Relaxed crystal structures

Ba2GaN2 (I4/mmm), relaxed in optB86b-vdW:
{"group": "I4/mmm", "cell": {"a": 4.156, "c": 12.819}, "sites": [["Ba", "4e", 0, 0, 0.3481], ["Ga", "2a", 0, 0, 0], ["N", "4e", 0, 0, 0.1437]]}

Ba4ZnGaN4 (Cmmm), relaxed in optB86b-vdW:
{"group": "Cmmm", "cell": {"a": 5.89, "b": 12.717, "c": 5.883}, "sites": [["Ga", "2a", 0, 0, 0], ["Zn", "2c", 0.5, 0, 0.5], ["N", "4i", 0, 0.1424, 0], ["N", "4j", 0, 0.3548, 0.5], ["Ba", "4i", 0, 0.3495, 0], ["Ba", "4j", 0, 0.153, 0.5]]}

Ba4ZnGaN4 (Cmmm), relaxed in r2SCAN+rVV10:
{"group": "Cmmm", "cell": {"a": 5.903, "b": 12.707, "c": 5.897}, "sites": [["Ga", "2a", 0, 0, 0], ["Zn", "2c", 0.5, 0, 0.5], ["N", "4i", 0, 0.1412, 0], ["N", "4j", 0, 0.3557, 0.5], ["Ba", "4i", 0, 0.3495, 0], ["Ba", "4j", 0, 0.153, 0.5]]}

Ba4CuGaN4 (Cmmm), relaxed in optB86b-vdW:
{"group": "Cmmm", "cell": {"a": 5.85, "b": 12.771, "c": 5.828}, "sites": [["Ga", "2a", 0, 0, 0], ["Cu", "2c", 0.5, 0, 0.5], ["N", "4i", 0, 0.1396, 0], ["N", "4j", 0, 0.3551, 0.5], ["Ba", "4i", 0, 0.349, 0], ["Ba", "4j", 0, 0.1518, 0.5]]}

Ba4ZnGaN4 (C2/m), relaxed in optB86b-vdW:
{"group": "C2/m", "cell": {"a": 13.4, "b": 4.161, "c": 8.317, "beta": 107.95}, "sites": [["Ga", "2a", 0, 0, 0], ["Zn", "2c", 0, 0, 0.5], ["N", "4i", 0.1423, 0, 0.07], ["N", "4i", 0.1449, 0, 0.5737], ["Ba", "4i", 0.3477, 0, 0.1789], ["Ba", "4i", 0.3481, 0, 0.669]]}

Ba4ZnGaN4 (P-1), relaxed in optB86b-vdW:
{"group": "P-1", "cell": {"a": 7.071, "b": 8.313, "c": 8.288, "alpha": 89.97, "beta": 107.4, "gamma": 107.03}, "sites": [["Ba", "2i", 0.195, 0.1715, 0.4244], ["Ba", "2i", 0.1828, 0.1774, 0.9214], ["Ba", "2i", 0.2005, 0.6783, 0.4283], ["Ba", "2i", 0.1855, 0.6636, 0.9195], ["Zn", "2i", 0.4943, 0.4986, 0.7514], ["Ga", "2i", 0.4967, 0.9983, 0.801], ["N", "2i", 0.2081, 0.4254, 0.68], ["N", "2i", 0.2206, 0.4305, 0.1781], ["N", "2i", 0.2166, 0.9308, 0.6697], ["N", "2i", 0.2256, 0.9322, 0.1931]]}

Ba8CuZnGa2N8 (C2/m), relaxed in optB86b-vdW:
{"group": "C2/m", "cell": {"a": 17.824, "b": 4.146, "c": 16.658, "beta": 134.41}, "sites": [["Cu", "2a", 0, 0, 0], ["Zn", "2c", 0, 0, 0.5], ["Ga", "4i", -0.0006, 0, 0.2496], ["N", "4i", 0.1474, 0, 0.1097], ["N", "4i", 0.1446, 0, 0.606], ["N", "4i", 0.14, 0, 0.3573], ["N", "4i", 0.141, 0, 0.8558], ["Ba", "4i", 0.3469, 0, 0.263], ["Ba", "4i", 0.3452, 0, 0.5045], ["Ba", "4i", 0.3517, 0, 0.7718], ["Ba", "4i", 0.3493, 0, 0.0056]]}

Ba8CuZnGa2N8 (Pmmm), relaxed in optB86b-vdW:
{"group": "Pmmm", "cell": {"a": 8.277, "b": 4.131, "c": 12.9}, "sites": [["Cu", "1a", 0, 0, 0], ["Zn", "1b", 0.5, 0, 0], ["Ga", "2l", 0.2785, 0.5, 0.5], ["N", "2q", 0, 0, 0.1455], ["N", "2s", 0.5, 0, 0.1416], ["N", "4x", 0.2459, 0.5, 0.3608], ["Ba", "4x", 0.2411, 0.5, 0.1471], ["Ba", "2q", 0, 0, 0.3445], ["Ba", "2s", 0.5, 0, 0.336]]}

Ba8CuZnGa2N8 (P-1), relaxed in optB86b-vdW:
{"group": "P-1", "cell": {"a": 7.014, "b": 9.304, "c": 8.292, "alpha": 63.53, "beta": 72.79, "gamma": 97.78}, "sites": [["Ga", "2i", -0.0001, -0.0042, 0.2468], ["Cu", "1c", 0, 0.5, 0], ["Zn", "1g", 0, 0.5, 0.5], ["N", "2i", 0.281, 0.0674, 0.1475], ["N", "2i", 0.281, 0.0676, 0.6445], ["N", "2i", 0.2952, 0.5767, 0.8867], ["N", "2i", 0.2894, 0.5748, 0.3915], ["Ba", "2i", 0.3029, 0.3372, 0.7604], ["Ba", "2i", 0.3004, 0.3343, 0.2537], ["Ba", "2i", 0.3057, 0.8158, 0.0114], ["Ba", "2i", 0.3046, 0.8147, 0.5209]]}

Ba4ZnGaN4 (I41/amd), relaxed in r2SCAN+rVV10:
{"group": "I4_1/amd", "origin": 1, "cell": {"a": 5.899, "c": 25.412}, "sites": [["Ga", "4a", 0, 0, 0], ["Zn", "4b", 0, 0, 0.5], ["N", "8e", 0, 0, 0.0706], ["N", "8e", 0, 0, 0.4278], ["Ba", "8e", 0, 0, 0.1749], ["Ba", "8e", 0, 0, 0.3265]]}

Ba16CuZn3Ga4N16 (Pmmm), relaxed in optB86b-vdW:
{"group": "Pmmm", "cell": {"a": 8.249, "b": 8.258, "c": 12.944}, "sites": [["Cu", "1a", 0, 0, 0], ["Zn", "1b", 0.5, 0, 0], ["Zn", "1e", 0, 0.5, 0], ["Zn", "1f", 0.5, 0.5, 0], ["Ga", "4z", 0.299, 0.2507, 0.5], ["N", "2q", 0, 0, 0.1446], ["N", "2r", 0, 0.5, 0.142], ["N", "2s", 0.5, 0, 0.1413], ["N", "2t", 0.5, 0.5, 0.1409], ["N", "8A", 0.2422, 0.2508, 0.3616], ["Ba", "8A", 0.2448, 0.2463, 0.1517], ["Ba", "2q", 0, 0, 0.3491], ["Ba", "2r", 0, 0.5, 0.3472], ["Ba", "2s", 0.5, 0, 0.3377], ["Ba", "2t", 0.5, 0.5, 0.3366]]}

Ba16CuZn3Ga4N16 (Imm2), relaxed in optB86b-vdW:
{"group": "Imm2", "cell": {"a": 8.281, "b": 25.722, "c": 8.303}, "sites": [["Cu", "2a", 0, 0, 0.0009], ["Zn", "2a", 0, 0, 0.5007], ["Zn", "2b", 0, 0.5, 0.5014], ["Zn", "2b", 0, 0.5, -0.0013], ["Ga", "8e", 0.2921, 0.25, 0.25], ["N", "4d", 0, 0.0725, -0.0009], ["N", "4d", 0, 0.0712, 0.4991], ["N", "4d", 0, 0.4287, 0.4994], ["N", "4d", 0, 0.4289, 0.0003], ["N", "8e", 0.2403, 0.1803, 0.2522], ["N", "8e", 0.2389, 0.3197, 0.2505], ["Ba", "4d", 0, 0.1724, 0.0087], ["Ba", "4d", 0, 0.1716, 0.4928], ["Ba", "4d", 0, 0.3283, 0.4919], ["Ba", "4d", 0, 0.3289, 0.007], ["Ba", "8e", 0.2484, 0.0757, 0.2466], ["Ba", "8e", 0.2445, 0.0756, 0.7539]]}

Ba16CuZn3Ga4N16 (P-1), relaxed in optB86b-vdW:
{"group": "P-1", "cell": {"a": 7.047, "b": 16.625, "c": 8.298, "alpha": 89.83, "beta": 72.79, "gamma": 107.03}, "sites": [["Cu", "1a", 0, 0, 0], ["Zn", "1b", 0, 0, 0.5], ["Zn", "1c", 0, 0.5, 0], ["Zn", "1g", 0, 0.5, 0.5], ["Ga", "2i", 0.0012, 0.2526, 0.0331], ["Ga", "2i", -0.0021, 0.2476, 0.4681], ["N", "2i", 0.2815, 0.2857, 0.9201], ["N", "2i", 0.2782, 0.2872, 0.4384], ["N", "2i", 0.279, 0.7847, 0.9376], ["N", "2i", 0.2814, 0.782, 0.4194], ["N", "2i", 0.2934, 0.0384, 0.9254], ["N", "2i", 0.2867, 0.0378, 0.4292], ["N", "2i", 0.2869, 0.537, 0.9276], ["N", "2i", 0.2867, 0.5364, 0.428], ["Ba", "2i", 0.3084, 0.1562, 0.1681], ["Ba", "2i", 0.3026, 0.1591, 0.6779], ["Ba", "2i", 0.3087, 0.4179, 0.1741], ["Ba", "2i", 0.3031, 0.4128, 0.6747], ["Ba", "2i", 0.3068, 0.9207, 0.679], ["Ba", "2i", 0.3, 0.9148, 0.1713], ["Ba", "2i", 0.316, 0.6624, 0.6695], ["Ba", "2i", 0.3084, 0.6647, 0.1716]]}

Ba16CuZn3Ga4N16 (Imm2), relaxed in optB86b-vdW:
{"group": "Imm2", "cell": {"a": 8.229, "b": 8.249, "c": 25.906}, "sites": [["Cu", "2a", 0, 0, 0.0036], ["Zn", "2a", 0, 0, 0.4974], ["Zn", "2b", 0, 0.5, 0.0035], ["Zn", "2b", 0, 0.5, 0.496], ["Ga", "8e", 0.306, 0.2454, 0.25], ["N", "2a", 0, 0, 0.0761], ["N", "2a", 0, 0, 0.9325], ["N", "2a", 0, 0, 0.5677], ["N", "2a", 0, 0, 0.4265], ["N", "2b", 0, 0.5, 0.0746], ["N", "2b", 0, 0.5, 0.9332], ["N", "2b", 0, 0.5, 0.5663], ["N", "2b", 0, 0.5, 0.4249], ["N", "8e", 0.2456, 0.251, 0.181], ["N", "8e", 0.2447, 0.2497, 0.319], ["Ba", "2a", 0, 0, 0.1764], ["Ba", "2a", 0, 0, 0.8322], ["Ba", "2a", 0, 0, 0.667], ["Ba", "2a", 0, 0, 0.3255], ["Ba", "2b", 0, 0.5, 0.1754], ["Ba", "2b", 0, 0.5, 0.8335], ["Ba", "2b", 0, 0.5, 0.6661], ["Ba", "2b", 0, 0.5, 0.3239], ["Ba", "8e", 0.2433, 0.2461, 0.076], ["Ba", "8e", 0.2498, 0.2469, 0.9239]]}
